Relaxed surfaces of Ca2CdN2 (I4/mmm)

Miller indices refer to the conventional cell with roughly a = 3.6 Å, c = 13.6 Å. A slab's termination, or an adsorbate's site, needn't be the most stable one. Unless it was free, the lattice is the bulk crystal's, which may come from another functional.

A (001) slab (4 Ca, 2 Cd and 4 N atoms), relaxed in r2SCAN:
10
Lattice="3.5708 0 0 0 3.5708 0 0 0 26.2898" pbc="T T F"
Ca 0 0 7.506
N 1.785 1.785 7.721
Cd 1.785 1.785 9.784
N 1.785 1.785 11.841
Ca 0 0 12.063
Ca 1.785 1.785 14.227
N 0 0 14.449
Cd 0 0 16.505
N 0 0 18.569
Ca 1.785 1.785 18.784

A (001) slab with O added as an adsorbate (8 Ca, 4 Cd, 8 N and 1 O atoms), relaxed in r2SCAN with the first 14 atoms held:
21
Lattice="3.5708 3.5708 0 -3.5708 3.5708 0 0 0 26.2898" pbc="T T F"
Ca 0 0 6.256
Ca 0 3.571 6.256
N -1.785 1.785 6.471
N 1.785 1.785 6.471
Cd -1.785 1.785 8.534
Cd 1.785 1.785 8.534
N -1.785 1.785 10.591
N 1.785 1.785 10.591
Ca 0 0 10.813
Ca 0 3.571 10.813
Ca -1.785 1.785 12.977
Ca 1.785 1.785 12.977
N 0 0 13.199
N 0 3.571 13.199
Cd 0.125 3.567 15.235
Cd 3.49 3.575 15.267
N -0.421 3.563 17.263
N 3.374 3.563 17.321
Ca 1.55 1.813 17.68
Ca 1.547 5.321 17.677
O 0.345 3.569 18.498

A (001) slab (8 Ca, 4 Cd and 8 N atoms), relaxed in r2SCAN with the first 14 atoms held:
20
Lattice="3.5708 3.5708 0 -3.5708 3.5708 0 0 0 26.2898" pbc="T T F"
Ca 0 0 6.256
Ca 0 3.571 6.256
N -1.785 1.785 6.471
N 1.785 1.785 6.471
Cd -1.785 1.785 8.534
Cd 1.785 1.785 8.534
N -1.785 1.785 10.591
N 1.785 1.785 10.591
Ca 0 0 10.813
Ca 0 3.571 10.813
Ca -1.785 1.785 12.977
Ca 1.785 1.785 12.977
N 0 0 13.199
N 0 3.571 13.199
Cd -0.008 3.571 15.255
Cd 3.563 3.571 15.255
N -0.014 3.571 17.318
N 3.558 3.571 17.318
Ca 1.775 1.785 17.533
Ca 1.775 5.357 17.533
